Relaxed surfaces of CuYP2Cs2 (P-4m2)

Miller indices refer to the conventional cell with roughly a = 4.5 Å, c = 8.4 Å. A slab's termination, or an adsorbate's site, needn't be the most stable one. Unless it was free, the lattice is the bulk crystal's, which may come from another functional.

A (001) slab (4 Cs, 2 Cu, 4 P and 2 Y atoms), relaxed in r2SCAN+rVV10:
12
Lattice="4.4841 0 0 0 4.4841 0 0 0 31.131" pbc="T T F"
Cs 0 2.242 8.147
P 2.242 0 9.833
Cu 0 0 11.271
Y 2.242 2.242 11.276
P 0 2.242 12.724
Cs 2.242 0 14.364
Cs 0 2.242 16.768
P 2.242 0 18.407
Cu 0 0 19.86
Y 2.242 2.242 19.855
P 0 2.242 21.298
Cs 2.242 0 22.984

A (001) slab (6 Cs, 3 Cu, 6 P and 3 Y atoms), relaxed in r2SCAN+rVV10 with the first 6 atoms held:
18
Lattice="4.4841 0 0 0 4.4841 0 0 0 39.702" pbc="T T F"
Cs 0 2.242 16.761
P 2.242 0 18.403
Cu 0 0 19.851
Y 2.242 2.242 19.851
P 0 2.242 21.299
Cs 2.242 0 22.941
Cs 0 2.242 8.147
P 2.242 0 9.833
Cu 0 0 11.271
Y 2.242 2.242 11.276
P 0 2.242 12.724
Cs 2.242 0 14.364
Cs 0 2.242 25.338
P 2.242 0 26.978
Cu 0 0 28.431
Y 2.242 2.242 28.426
P 0 2.242 29.869
Cs 2.242 0 31.555
